Relaxed point defects in Bi4GeS7 (P-3m1)

Each is one defect in a periodic cell, named by the atoms that it adds and removes. Nearby atoms may have rearranged, and its site needn't be the most stable one. Unless it was free, the lattice is the bulk crystal's, which may come from another functional.

Mn in place of one Bi atom (Bi27Ge7MnS49, charge +2, atomic moments summing to 2.3 μB), loosely relaxed in r2SCAN+rVV10:
84
Lattice="7.9678 6.9003 0 9.9598 -3.4502 0 1.992 3.4502 -21.8747" pbc="T T T"
Ge 6.239 3.381 -21.85
Ge 13.87 3.464 -21.806
Ge 11.992 7.249 -21.754
Ge 11.978 0.039 -21.643
S 7.863 4.489 -20.385
S 13.808 8.148 -20.372
S 10.096 8.24 -20.366
S 15.855 4.597 -20.345
S 10.314 1.267 -20.177
S 11.988 4.244 -20.237
S 3.689 4.731 -20.165
Mn 11.963 2.277 -18.792
Bi 8.022 2.303 -18.454
Bi 5.977 5.721 -18.468
Bi 9.991 5.727 -18.509
Bi 13.921 5.694 -18.483
Bi 3.962 2.368 -18.385
Bi 17.939 5.831 -18.44
S 11.896 0.411 -17.264
S 10.245 3.318 -17.346
S 13.626 3.263 -17.331
S 8.019 6.859 -17.073
S 6.107 3.46 -16.993
S 15.903 6.835 -17.024
S 11.865 6.87 -17.046
S 5.961 1.162 -14.271
S 9.939 1.17 -14.275
S 13.945 1.159 -14.288
S 7.98 4.614 -14.272
S 11.943 4.609 -14.272
S 15.917 4.594 -14.284
S 9.957 8.092 -14.288
Bi 3.976 2.309 -12.811
Bi 7.957 2.303 -12.796
Bi 11.945 2.301 -12.824
Bi 5.972 5.748 -12.822
Bi 13.929 5.747 -12.807
Bi 9.956 5.757 -12.815
Bi 17.919 5.759 -12.829
S 9.965 3.459 -10.958
S 7.968 -0.002 -10.939
S 11.935 -0.002 -10.941
S 5.969 3.445 -10.94
S 13.924 3.446 -10.936
S 7.957 6.896 -10.949
S 11.957 6.898 -10.945
Bi 1.989 1.146 -9.081
Bi 5.971 1.144 -9.068
Bi 9.962 1.138 -9.066
Bi 13.944 1.141 -9.062
Bi 7.961 4.589 -9.069
Bi 11.945 4.591 -9.054
Bi 15.93 4.588 -9.084
S 9.953 -1.17 -7.62
S 3.976 2.274 -7.603
S 7.964 2.279 -7.605
S 11.957 2.283 -7.591
S 5.977 5.732 -7.607
S 9.938 5.74 -7.608
S 13.939 5.736 -7.607
S 8.014 -0.016 -4.854
S 6.007 3.455 -4.878
S 9.961 3.49 -4.864
S 3.863 -0.006 -4.811
S 11.921 -0.048 -4.833
S 14.001 3.524 -4.828
S 7.947 6.946 -4.767
Bi 9.95 1.137 -3.44
Bi 1.987 1.171 -3.37
Bi 5.971 1.164 -3.412
Bi 13.999 1.157 -3.416
Bi 7.996 4.553 -3.411
Bi 11.947 4.606 -3.362
Bi 15.934 4.614 -3.367
S 9.929 -0.969 -1.457
S 7.835 2.232 -1.492
S 15.847 2.222 -1.463
S 4.104 2.359 -1.511
S 9.97 5.625 -1.452
S 5.889 -1.068 -1.429
S 12.089 2.257 -1.427
Ge 5.932 3.339 -0.167
Ge 13.925 3.11 -0.062
Ge 8.13 0.045 -0.047

Mn in place of one Bi atom (Bi27Ge7MnS49, atomic moments summing to 3.8 μB), loosely relaxed in r2SCAN+rVV10:
84
Lattice="7.9678 6.9003 0 9.9598 -3.4502 0 1.992 3.4502 -21.8747" pbc="T T T"
Ge 12 0.146 -21.784
Ge 9.991 3.528 -21.77
Ge 13.864 3.519 -21.785
Ge 15.738 6.719 -21.835
Ge 11.921 6.964 -21.727
S 15.78 4.607 -20.385
S 11.942 4.695 -20.449
S 13.909 7.93 -20.381
S 8.063 4.538 -20.34
S 10.095 8.045 -20.342
S 10.275 1.337 -20.177
S 13.617 1.344 -20.189
Mn 11.948 2.158 -18.622
Bi 8.045 2.27 -18.495
Bi 5.943 5.691 -18.503
Bi 9.977 5.699 -18.484
Bi 13.91 5.677 -18.453
Bi 17.957 5.742 -18.451
Bi 3.944 2.292 -18.418
S 13.678 3.206 -17.275
S 10.239 3.252 -17.273
S 11.918 0.027 -17.118
S 7.932 6.849 -17.064
S 6.073 3.455 -17.037
S 15.964 6.825 -17.039
S 11.928 6.901 -17.004
S 13.951 1.147 -14.277
S 5.979 1.157 -14.274
S 9.957 1.151 -14.275
S 7.992 4.597 -14.277
S 11.95 4.609 -14.279
S 15.912 4.591 -14.29
S 9.945 8.058 -14.274
Bi 3.977 2.292 -12.83
Bi 7.973 2.291 -12.82
Bi 11.951 2.298 -12.84
Bi 5.976 5.747 -12.837
Bi 9.962 5.748 -12.819
Bi 13.939 5.742 -12.825
Bi 17.916 5.741 -12.835
S 11.944 -0.013 -10.958
S 13.946 3.438 -10.956
S 7.964 -0.007 -10.943
S 5.971 3.442 -10.947
S 9.967 3.444 -10.949
S 7.967 6.891 -10.947
S 11.958 6.897 -10.943
Bi 1.991 1.136 -9.075
Bi 5.978 1.135 -9.067
Bi 9.961 1.137 -9.075
Bi 13.942 1.142 -9.07
Bi 7.971 4.592 -9.071
Bi 11.955 4.591 -9.072
Bi 15.937 4.589 -9.077
S 9.96 -1.172 -7.627
S 3.982 2.286 -7.619
S 7.973 2.28 -7.625
S 11.95 2.287 -7.622
S 5.977 5.73 -7.624
S 9.959 5.729 -7.619
S 13.947 5.729 -7.615
S 3.954 0.047 -4.849
S 8.018 0 -4.814
S 11.91 0.075 -4.832
S 6.031 3.505 -4.833
S 9.95 3.472 -4.829
S 13.973 3.51 -4.816
S 7.938 6.968 -4.798
Bi 1.984 1.192 -3.358
Bi 5.964 1.183 -3.389
Bi 9.949 1.162 -3.408
Bi 13.975 1.197 -3.393
Bi 11.93 4.656 -3.394
Bi 7.969 4.619 -3.344
Bi 15.957 4.605 -3.342
S 9.961 -1.133 -1.486
S 15.917 2.228 -1.493
S 4.067 2.307 -1.483
S 7.856 2.349 -1.492
S 12.084 2.345 -1.467
S 10.053 5.882 -1.496
S 5.861 -1.058 -1.45
Ge 4.095 -0.063 -0.133
Ge 5.977 3.44 -0.137

Mn in place of one Bi atom (Bi27Ge7MnS49, charge -2, atomic moments summing to 4 μB), loosely relaxed in r2SCAN+rVV10:
84
Lattice="7.9678 6.9003 0 9.9598 -3.4502 0 1.992 3.4502 -21.8747" pbc="T T T"
Ge 5.975 3.448 -21.87
Ge 9.961 3.45 -21.872
Ge 13.945 3.451 -21.871
Ge 11.951 6.899 -21.869
Ge 15.936 6.899 -21.872
Ge 9.958 10.348 -21.871
S 9.958 1.137 -20.393
S 3.984 4.581 -20.392
S 7.97 4.586 -20.396
S 11.958 4.587 -20.393
S 15.938 4.587 -20.396
S 9.963 8.036 -20.395
S 13.946 8.035 -20.391
Bi 3.983 2.279 -18.508
Bi 7.967 2.285 -18.507
Bi 11.952 2.281 -18.509
Bi 5.971 5.731 -18.516
Bi 9.962 5.728 -18.514
Bi 13.947 5.73 -18.508
Bi 17.93 5.734 -18.511
S 11.96 -0.023 -17.063
S 5.975 3.432 -17.062
S 9.969 3.425 -17.062
S 13.95 3.424 -17.064
S 7.975 6.873 -17.069
S 11.961 6.863 -17.063
S 15.953 6.882 -17.06
S 5.973 1.163 -14.256
S 7.969 4.593 -14.264
S 15.924 4.61 -14.259
S 9.977 8.059 -14.261
S 10.101 1.227 -14.108
S 13.815 1.245 -14.104
S 11.946 4.459 -14.123
Bi 8.022 2.288 -12.829
Bi 3.976 2.357 -12.833
Bi 5.92 5.748 -12.817
Bi 9.986 5.695 -12.824
Bi 13.903 5.71 -12.834
Bi 17.962 5.798 -12.831
Mn 11.948 2.308 -12.748
S 11.948 0.091 -10.99
S 10.05 3.398 -11
S 13.865 3.397 -10.992
S 7.978 -0.01 -10.928
S 5.978 3.448 -10.927
S 7.975 6.895 -10.911
S 11.953 6.889 -10.926
Bi 5.982 1.144 -9.073
Bi 13.941 1.144 -9.098
Bi 1.991 1.162 -9.11
Bi 9.975 1.156 -9.099
Bi 7.993 4.586 -9.106
Bi 11.957 4.581 -9.103
Bi 15.929 4.569 -9.114
S 9.939 -1.175 -7.659
S 9.967 5.758 -7.652
S 3.983 2.288 -7.63
S 7.977 2.28 -7.626
S 11.959 2.282 -7.617
S 5.999 5.711 -7.648
S 13.944 5.72 -7.636
S 3.977 0.02 -4.809
S 7.959 0.021 -4.81
S 11.942 0.021 -4.812
S 5.969 3.472 -4.811
S 9.951 3.474 -4.811
S 13.937 3.469 -4.811
S 7.96 6.921 -4.811
Bi 1.991 1.166 -3.36
Bi 5.975 1.168 -3.359
Bi 9.959 1.167 -3.361
Bi 13.943 1.165 -3.359
Bi 7.968 4.617 -3.359
Bi 11.952 4.615 -3.359
Bi 15.935 4.616 -3.36
S 5.973 -1.139 -1.48
S 9.958 -1.139 -1.481
S 3.981 2.309 -1.479
S 7.965 2.312 -1.48
S 11.949 2.309 -1.48
S 15.931 2.312 -1.48
S 9.957 5.761 -1.48
Ge 5.975 3.448 0.002

Mn in place of one Bi atom (Bi27Ge7MnS49, charge -1, atomic moments summing to 4.6 μB), loosely relaxed in r2SCAN+rVV10:
84
Lattice="7.9678 6.9003 0 9.9598 -3.4502 0 1.992 3.4502 -21.8747" pbc="T T T"
Ge 15.706 6.693 -21.86
Ge 12 0.256 -21.737
Ge 13.849 3.416 -21.725
Ge 11.943 6.91 -21.672
Ge 9.945 3.439 -21.642
S 11.94 4.604 -20.361
S 15.743 4.621 -20.359
S 13.861 7.911 -20.403
S 10.097 8.016 -20.35
S 8.16 4.53 -20.322
S 10.19 1.352 -20.229
S 3.708 4.793 -20.244
Bi 8.039 2.316 -18.458
Bi 5.913 5.735 -18.471
Bi 17.963 5.761 -18.502
Mn 11.926 2.205 -18.429
Bi 3.945 2.273 -18.439
Bi 9.968 5.692 -18.436
Bi 13.942 5.681 -18.41
S 11.912 0.015 -17.111
S 10.051 3.343 -17.113
S 13.85 3.307 -17.136
S 7.932 6.897 -17.066
S 6.02 3.47 -17.027
S 16.01 6.836 -17.038
S 11.947 6.94 -16.972
S 5.991 1.169 -14.284
S 9.963 1.163 -14.283
S 13.946 1.16 -14.291
S 7.976 4.62 -14.283
S 11.956 4.616 -14.291
S 15.932 4.609 -14.286
S 9.951 8.066 -14.279
Bi 3.987 2.301 -12.833
Bi 7.973 2.305 -12.828
Bi 11.955 2.303 -12.838
Bi 5.976 5.752 -12.835
Bi 9.961 5.753 -12.828
Bi 13.945 5.752 -12.834
Bi 17.925 5.751 -12.83
S 11.957 -0.003 -10.96
S 5.975 3.446 -10.956
S 9.972 3.449 -10.953
S 13.943 3.455 -10.958
S 7.973 6.894 -10.953
S 11.958 6.901 -10.953
S 7.968 0.006 -10.948
Bi 1.996 1.142 -9.08
Bi 5.981 1.147 -9.076
Bi 9.965 1.145 -9.081
Bi 13.951 1.149 -9.078
Bi 7.973 4.593 -9.082
Bi 11.956 4.597 -9.076
Bi 15.942 4.597 -9.085
S 9.964 -1.169 -7.633
S 3.982 2.294 -7.62
S 7.975 2.278 -7.624
S 11.959 2.289 -7.625
S 5.984 5.735 -7.63
S 9.955 5.733 -7.622
S 13.954 5.735 -7.623
S 3.962 0.026 -4.892
S 11.88 0.073 -4.851
S 6.031 3.506 -4.858
S 8.034 -0.015 -4.824
S 9.938 3.437 -4.845
S 14.002 3.492 -4.843
S 7.929 6.959 -4.82
Bi 9.954 1.145 -3.41
Bi 1.988 1.175 -3.376
Bi 5.951 1.164 -3.406
Bi 13.966 1.195 -3.389
Bi 7.949 4.593 -3.357
Bi 11.943 4.637 -3.414
Bi 15.966 4.58 -3.346
S 10.023 -1.195 -1.517
S 5.84 -1.069 -1.508
S 15.892 2.199 -1.548
S 4.063 2.28 -1.525
S 12.08 2.345 -1.519
S 7.802 2.379 -1.542
S 10.092 5.86 -1.538
Ge 4.029 -0.11 -0.211
Ge 6.048 3.404 -0.193

Mn in place of one Bi atom (Bi27Ge7MnS49, charge +1, atomic moments summing to 3 μB), relaxed in r2SCAN+rVV10:
84
Lattice="7.9678 6.9003 0 9.9598 -3.4502 0 1.992 3.4502 -21.8747" pbc="T T T"
Ge 13.896 3.422 -21.771
Ge 10.075 3.474 -21.824
Ge 11.965 7.179 -21.814
Ge 11.927 0.05 -21.705
S 10.036 8.144 -20.354
S 7.95 4.571 -20.34
S 15.883 4.611 -20.324
S 13.874 8.058 -20.317
S 10.272 1.273 -20.173
S 11.968 4.281 -20.193
S 3.703 4.748 -20.168
Mn 11.966 2.288 -18.742
Bi 8.025 2.297 -18.458
Bi 5.964 5.724 -18.458
Bi 9.99 5.725 -18.454
Bi 3.979 2.356 -18.419
Bi 13.911 5.698 -18.437
Bi 17.943 5.808 -18.436
S 11.928 0.379 -17.251
S 13.627 3.238 -17.274
S 10.26 3.278 -17.293
S 6.076 3.448 -17.004
S 7.988 6.875 -17.034
S 11.908 6.93 -17.008
S 15.923 6.86 -17.016
S 13.946 1.146 -14.317
S 5.967 1.151 -14.299
S 9.944 1.151 -14.313
S 7.993 4.592 -14.321
S 11.938 4.608 -14.32
S 15.9 4.58 -14.337
S 9.941 8.086 -14.329
Bi 3.966 2.301 -12.855
Bi 11.941 2.294 -12.872
Bi 5.97 5.739 -12.868
Bi 13.926 5.73 -12.857
Bi 17.906 5.741 -12.872
Bi 9.954 5.751 -12.866
Bi 7.969 2.294 -12.848
S 7.957 -0.012 -10.977
S 11.926 -0.012 -10.991
S 5.963 3.439 -10.978
S 13.943 3.428 -10.99
S 9.96 3.451 -10.99
S 7.958 6.893 -10.989
S 11.947 6.892 -10.977
Bi 1.979 1.134 -9.111
Bi 5.967 1.133 -9.099
Bi 9.951 1.138 -9.105
Bi 13.932 1.137 -9.105
Bi 7.964 4.589 -9.109
Bi 11.948 4.582 -9.106
Bi 15.926 4.578 -9.108
S 9.947 -1.171 -7.657
S 3.969 2.279 -7.652
S 7.963 2.283 -7.653
S 5.967 5.72 -7.652
S 9.957 5.727 -7.654
S 11.943 2.279 -7.645
S 13.936 5.724 -7.646
S 3.945 0.036 -4.793
S 8.006 0.02 -4.793
S 11.928 0.007 -4.792
S 5.999 3.473 -4.806
S 9.942 3.485 -4.809
S 13.99 3.484 -4.804
S 7.968 6.933 -4.766
Bi 2.004 1.195 -3.359
Bi 9.939 1.154 -3.364
Bi 13.979 1.167 -3.358
Bi 11.959 4.619 -3.375
Bi 15.955 4.599 -3.354
Bi 5.982 1.184 -3.344
Bi 7.982 4.587 -3.349
S 5.903 -1.104 -1.407
S 9.95 -1.056 -1.435
S 4.052 2.31 -1.446
S 7.918 2.299 -1.432
S 12.059 2.339 -1.397
S 15.864 2.297 -1.427
S 10.017 5.68 -1.421
Ge 4.203 -0.075 -0.008
Ge 13.846 3.235 -0.01
Ge 5.961 3.399 -0.03

Mn in place of one Bi atom (Bi27Ge7MnS49, charge +3, atomic moments summing to 1.7 μB), loosely relaxed in r2SCAN+rVV10:
84
Lattice="7.9678 6.9003 0 9.9598 -3.4502 0 1.992 3.4502 -21.8747" pbc="T T T"
Ge 10.111 3.495 -21.816
Ge 9.885 10.152 -21.773
Ge 6.309 3.419 -21.735
Ge 7.955 7.133 -21.739
Ge 16.058 7 -21.595
S 14.228 8.154 -20.361
S 9.919 1.085 -20.341
S 8.016 4.547 -20.348
S 16.086 4.793 -20.307
S 9.803 8.165 -20.333
S 13.671 1.414 -20.151
S 11.941 4.247 -20.2
Mn 12.149 2.433 -18.631
Bi 4.021 2.468 -18.472
Bi 5.995 5.824 -18.476
Bi 8.077 2.338 -18.416
Bi 10.065 5.706 -18.431
Bi 13.982 5.833 -18.403
Bi 17.994 5.818 -18.355
S 12.088 0.428 -17.274
S 10.39 3.34 -17.253
S 13.871 3.458 -17.185
S 5.978 3.546 -17.037
S 8.048 6.819 -17.013
S 15.884 6.919 -16.956
S 11.953 7.01 -17.032
S 5.932 1.148 -14.335
S 9.918 1.138 -14.337
S 13.907 1.14 -14.322
S 7.942 4.563 -14.321
S 11.924 4.591 -14.331
S 15.892 4.574 -14.337
S 9.913 8.056 -14.338
Bi 3.94 2.28 -12.866
Bi 7.928 2.265 -12.854
Bi 11.911 2.273 -12.871
Bi 5.935 5.726 -12.854
Bi 9.919 5.722 -12.865
Bi 13.904 5.727 -12.867
Bi 17.882 5.727 -12.857
S 7.937 -0.037 -10.988
S 11.911 -0.027 -11.006
S 5.941 3.419 -10.992
S 9.919 3.423 -11.002
S 13.901 3.426 -11.003
S 7.937 6.874 -11.002
S 11.919 6.878 -10.995
Bi 1.955 1.114 -9.11
Bi 5.938 1.107 -9.108
Bi 9.923 1.101 -9.097
Bi 13.909 1.112 -9.093
Bi 7.929 4.56 -9.1
Bi 11.909 4.564 -9.093
Bi 15.893 4.564 -9.112
S 3.952 2.25 -7.651
S 9.918 -1.202 -7.644
S 7.939 2.256 -7.644
S 11.918 2.256 -7.636
S 5.937 5.706 -7.646
S 9.919 5.719 -7.647
S 13.905 5.701 -7.648
S 3.973 0.04 -4.76
S 7.88 0.024 -4.828
S 12.023 -0.019 -4.79
S 5.904 3.463 -4.808
S 10.005 3.532 -4.848
S 13.968 3.526 -4.779
S 7.907 6.97 -4.796
Bi 5.959 1.187 -3.358
Bi 9.964 1.2 -3.406
Bi 7.984 4.639 -3.41
Bi 15.918 4.644 -3.414
Bi 13.952 1.123 -3.33
Bi 2.031 1.196 -3.319
Bi 11.944 4.61 -3.33
S 11.8 2.308 -1.464
S 5.908 -1.046 -1.368
S 10.043 -0.972 -1.387
S 8.112 2.27 -1.412
S 16.047 2.301 -1.4
S 3.86 2.389 -1.445
S 9.878 5.579 -1.421
Ge 9.989 3.418 -0.203
Ge 11.841 -0.08 -0.025

Mn in place of one Bi atom (Bi27Ge7MnS49, atomic moments summing to 3.9 μB), relaxed in HSE06:
84
Lattice="7.9678 6.9003 0 9.9598 -3.4502 0 1.992 3.4502 -21.8747" pbc="T T T"
Ge 5.968 3.456 -21.867
Ge 15.944 6.886 -21.863
Ge 11.957 6.895 -21.845
S 9.946 1.137 -20.387
S 3.984 4.575 -20.393
S 7.966 4.584 -20.397
S 11.974 4.606 -20.386
S 15.927 4.6 -20.396
S 9.972 8.03 -20.397
S 13.935 8.031 -20.395
Bi 3.988 2.288 -18.52
Bi 7.978 2.286 -18.514
Bi 11.955 2.285 -18.514
Bi 5.979 5.737 -18.521
Bi 9.963 5.741 -18.52
Bi 13.943 5.737 -18.511
Bi 17.933 5.741 -18.519
S 11.953 -0.023 -17.095
S 5.971 3.437 -17.089
S 9.964 3.422 -17.094
S 13.948 3.418 -17.094
S 7.97 6.872 -17.094
S 11.949 6.871 -17.09
S 15.961 6.883 -17.082
S 5.968 1.201 -14.232
S 7.951 4.593 -14.231
S 15.926 4.643 -14.22
S 9.963 8.071 -14.22
S 11.949 4.534 -14.142
S 13.637 1.331 -13.955
S 10.29 1.338 -13.95
Bi 9.993 5.717 -12.856
Bi 13.891 5.752 -12.874
Bi 3.957 2.341 -12.781
Bi 8.016 2.32 -12.811
Bi 5.906 5.784 -12.804
Bi 17.976 5.791 -12.769
Mn 11.957 2.391 -12.575
S 10.188 3.305 -11.114
S 13.72 3.313 -11.132
S 5.994 3.437 -10.973
S 7.945 6.919 -10.955
S 7.99 -0.001 -10.918
S 11.957 -0.036 -10.904
S 11.922 6.907 -10.931
Bi 2 1.119 -9.147
Bi 5.987 1.131 -9.126
Bi 9.958 1.12 -9.124
Bi 13.933 1.09 -9.12
Bi 7.965 4.586 -9.106
Bi 11.96 4.575 -9.102
Bi 15.961 4.608 -9.139
S 9.877 -1.208 -7.696
S 3.974 2.267 -7.687
S 7.975 2.281 -7.694
S 11.982 2.255 -7.684
S 6.049 5.692 -7.716
S 9.963 5.679 -7.69
S 13.946 5.72 -7.696
S 3.976 0.013 -4.775
S 7.969 0.023 -4.774
S 11.941 0.022 -4.778
S 5.98 3.475 -4.779
S 9.966 3.472 -4.77
S 13.939 3.475 -4.774
S 7.968 6.919 -4.773
Bi 13.944 1.16 -3.35
Bi 11.949 4.61 -3.35
Bi 1.988 1.157 -3.346
Bi 5.975 1.16 -3.348
Bi 9.96 1.154 -3.347
Bi 7.965 4.609 -3.346
Bi 15.936 4.612 -3.345
S 5.994 -1.13 -1.474
S 9.958 -1.145 -1.475
S 3.991 2.311 -1.477
S 7.952 2.303 -1.475
S 11.963 2.295 -1.475
S 15.935 2.304 -1.481
S 9.957 5.771 -1.475
Ge 0.02 0.001 -0.001
Ge 7.945 -0.007 -0.008
Ge 11.956 0.027 0.001
Ge 5.983 3.439 -0.008

Mn in place of one Bi atom (Bi27Ge7MnS49, charge -1, atomic moments summing to 4.7 μB), relaxed in HSE06:
84
Lattice="7.9678 6.9003 0 9.9598 -3.4502 0 1.992 3.4502 -21.8747" pbc="T T T"
Ge 5.968 3.458 -21.866
Ge 15.95 6.873 -21.851
Ge 11.956 6.893 -21.83
S 9.941 1.134 -20.391
S 3.984 4.565 -20.393
S 7.968 4.576 -20.397
S 11.972 4.614 -20.389
S 15.925 4.607 -20.396
S 9.986 8.027 -20.397
S 13.932 8.026 -20.393
Bi 3.99 2.289 -18.506
Bi 7.982 2.284 -18.504
Bi 11.956 2.283 -18.51
Bi 5.98 5.731 -18.509
Bi 9.965 5.741 -18.51
Bi 13.942 5.735 -18.504
Bi 17.93 5.742 -18.51
S 11.951 -0.019 -17.089
S 5.981 3.434 -17.086
S 9.97 3.419 -17.09
S 13.946 3.41 -17.091
S 7.966 6.872 -17.091
S 11.946 6.868 -17.083
S 15.959 6.874 -17.083
S 5.968 1.172 -14.226
S 7.977 4.592 -14.227
S 15.908 4.614 -14.222
S 9.963 8.079 -14.228
S 10.075 1.216 -14.088
S 13.842 1.232 -14.086
S 11.943 4.519 -14.126
Bi 8.021 2.287 -12.81
Bi 3.975 2.359 -12.806
Bi 9.982 5.713 -12.807
Bi 13.898 5.727 -12.82
Bi 5.913 5.751 -12.793
Bi 17.951 5.802 -12.8
Mn 11.949 2.357 -12.741
S 11.946 0.045 -10.965
S 10.061 3.391 -11.017
S 13.848 3.384 -11.014
S 7.977 -0.004 -10.927
S 5.965 3.446 -10.932
S 7.975 6.895 -10.907
S 11.944 6.887 -10.919
Bi 5.978 1.138 -9.105
Bi 9.966 1.147 -9.128
Bi 13.938 1.132 -9.13
Bi 1.987 1.152 -9.145
Bi 7.979 4.596 -9.123
Bi 11.956 4.585 -9.126
Bi 15.939 4.584 -9.142
S 9.926 -1.182 -7.699
S 3.985 2.282 -7.675
S 7.973 2.275 -7.676
S 11.955 2.275 -7.669
S 6.001 5.713 -7.696
S 9.961 5.731 -7.69
S 13.945 5.716 -7.679
S 3.977 0.008 -4.777
S 7.973 0.018 -4.776
S 11.941 0.026 -4.778
S 5.984 3.478 -4.78
S 9.97 3.473 -4.77
S 13.937 3.478 -4.771
S 7.966 6.922 -4.775
Bi 1.987 1.158 -3.354
Bi 5.977 1.159 -3.356
Bi 9.966 1.153 -3.353
Bi 13.947 1.16 -3.355
Bi 7.965 4.609 -3.354
Bi 11.95 4.612 -3.356
Bi 15.937 4.614 -3.351
S 5.996 -1.122 -1.471
S 9.967 -1.146 -1.473
S 3.996 2.311 -1.472
S 7.941 2.304 -1.471
S 11.965 2.283 -1.471
S 15.936 2.295 -1.475
S 9.957 5.781 -1.47
Ge 0.037 0.003 -0.003
Ge 7.926 -0.01 -0.006
Ge 11.955 0.038 -0.005
Ge 5.991 3.441 -0.018

Mn in place of one Bi atom (Bi27Ge7MnS49, charge +2, atomic moments summing to 3.8 μB), relaxed in HSE06:
84
Lattice="7.9678 6.9003 0 9.9598 -3.4502 0 1.992 3.4502 -21.8747" pbc="T T T"
Ge 16.118 6.729 -21.752
Ge 10.162 10.224 -21.792
Ge 11.986 6.857 -21.645
S 3.945 4.384 -20.361
S 8.101 4.514 -20.436
S 11.964 4.726 -20.388
S 16.009 4.688 -20.385
S 10.042 8.037 -20.411
S 9.877 1.066 -20.323
S 13.827 8.012 -20.313
Bi 8.019 2.223 -18.523
Bi 11.946 2.223 -18.508
Bi 9.996 5.698 -18.472
Bi 13.926 5.728 -18.493
Bi 17.918 5.755 -18.477
Bi 4.013 2.266 -18.424
Bi 5.985 5.704 -18.448
S 13.976 3.339 -17.111
S 9.988 3.386 -17.092
S 7.921 6.81 -17.071
S 15.979 6.881 -17.05
S 11.931 0.051 -17.045
S 5.979 3.469 -17.049
S 11.972 6.766 -17.01
S 5.971 1.171 -14.249
S 7.931 4.602 -14.23
S 15.932 4.637 -14.234
S 9.979 8.044 -14.242
S 10.304 1.367 -13.958
S 13.62 1.354 -13.95
S 11.949 4.213 -13.968
Bi 3.964 2.327 -12.827
Bi 7.995 2.314 -12.823
Bi 9.948 5.689 -12.82
Bi 13.938 5.726 -12.835
Bi 5.913 5.791 -12.811
Bi 17.988 5.796 -12.827
Mn 11.948 2.312 -12.499
S 11.959 0.222 -11.095
S 10.168 3.327 -11.121
S 13.718 3.344 -11.116
S 7.952 -0.024 -10.967
S 6.009 3.445 -10.958
S 7.989 6.908 -11.002
S 11.938 6.922 -10.94
Bi 2.006 1.125 -9.149
Bi 5.984 1.147 -9.142
Bi 13.936 1.13 -9.117
Bi 9.953 1.159 -9.109
Bi 7.949 4.608 -9.125
Bi 11.969 4.602 -9.116
Bi 15.953 4.63 -9.143
S 9.896 -1.185 -7.716
S 3.968 2.293 -7.708
S 7.989 2.309 -7.695
S 11.956 2.279 -7.683
S 6.035 5.716 -7.723
S 13.959 5.709 -7.708
S 9.96 5.806 -7.715
S 7.954 -0.055 -4.798
S 3.98 -0.02 -4.808
S 11.911 0.036 -4.832
S 6.065 3.505 -4.84
S 10.023 3.57 -4.788
S 7.919 6.881 -4.763
S 13.933 3.535 -4.738
Bi 10.005 1.114 -3.362
Bi 1.968 1.196 -3.36
Bi 5.976 1.167 -3.42
Bi 13.944 1.158 -3.371
Bi 7.964 4.625 -3.421
Bi 11.936 4.653 -3.39
Bi 15.927 4.661 -3.319
S 10.042 -1.032 -1.531
S 11.976 2.149 -1.544
S 15.855 2.189 -1.467
S 3.951 2.315 -1.507
S 9.979 5.913 -1.451
S 6.087 -0.976 -1.447
S 7.857 2.189 -1.418
Ge 11.883 0.114 -0.19
Ge 7.64 0.215 -0.129
Ge 5.943 3.515 -0.059
Ge 3.808 0.024 -0.009

Mn in place of one Bi atom (Bi27Ge7MnS49, charge -2, atomic moments summing to 4.1 μB), relaxed in HSE06:
84
Lattice="7.9678 6.9003 0 9.9598 -3.4502 0 1.992 3.4502 -21.8747" pbc="T T T"
Ge 5.974 3.448 -21.87
Ge 13.945 3.453 -21.871
Ge 7.966 6.897 -21.872
Ge 11.95 6.9 -21.868
Ge 15.937 6.9 -21.872
Ge 9.959 10.348 -21.871
S 9.961 1.135 -20.41
S 3.985 4.58 -20.408
S 7.969 4.584 -20.411
S 11.956 4.584 -20.409
S 15.937 4.585 -20.411
S 9.963 8.034 -20.411
S 13.944 8.036 -20.409
Bi 5.973 5.727 -18.553
Bi 9.96 5.725 -18.551
Bi 3.982 2.277 -18.549
Bi 7.966 2.278 -18.549
Bi 11.951 2.277 -18.547
Bi 13.943 5.727 -18.548
Bi 17.927 5.729 -18.55
S 11.958 -0.027 -17.129
S 5.981 3.425 -17.129
S 9.967 3.422 -17.129
S 13.951 3.42 -17.131
S 7.975 6.871 -17.131
S 11.959 6.868 -17.131
S 15.948 6.874 -17.127
S 5.97 1.168 -14.215
S 7.979 4.589 -14.216
S 15.92 4.608 -14.213
S 9.972 8.07 -14.215
S 10.079 1.209 -14.083
S 13.842 1.23 -14.077
S 11.943 4.485 -14.094
Bi 8.019 2.281 -12.806
Bi 3.978 2.351 -12.807
Bi 5.926 5.748 -12.794
Bi 9.989 5.704 -12.798
Bi 13.903 5.715 -12.81
Bi 17.954 5.793 -12.8
Mn 11.949 2.305 -12.744
S 11.947 0.089 -10.992
S 10.049 3.4 -11
S 13.868 3.393 -10.993
S 7.981 -0.005 -10.926
S 5.975 3.45 -10.925
S 7.975 6.893 -10.904
S 11.952 6.886 -10.921
Bi 5.983 1.138 -9.094
Bi 9.972 1.148 -9.121
Bi 13.941 1.138 -9.118
Bi 1.988 1.157 -9.131
Bi 7.988 4.593 -9.124
Bi 11.962 4.592 -9.123
Bi 15.938 4.577 -9.135
S 9.941 -1.179 -7.697
S 3.986 2.284 -7.674
S 7.976 2.277 -7.674
S 11.958 2.284 -7.666
S 5.999 5.712 -7.694
S 13.947 5.719 -7.677
S 9.967 5.756 -7.693
S 3.976 0.025 -4.742
S 7.959 0.026 -4.743
S 11.942 0.025 -4.743
S 5.968 3.476 -4.742
S 9.951 3.478 -4.742
S 13.936 3.475 -4.741
S 7.96 6.926 -4.742
Bi 1.992 1.17 -3.32
Bi 5.977 1.171 -3.32
Bi 9.96 1.17 -3.322
Bi 13.944 1.17 -3.32
Bi 7.968 4.621 -3.32
Bi 11.953 4.621 -3.32
Bi 15.937 4.621 -3.32
S 5.974 -1.138 -1.464
S 9.957 -1.137 -1.464
S 3.981 2.312 -1.463
S 7.965 2.313 -1.463
S 11.949 2.31 -1.463
S 15.931 2.314 -1.464
S 9.957 5.762 -1.463
Ge 7.969 -0.002 0.002
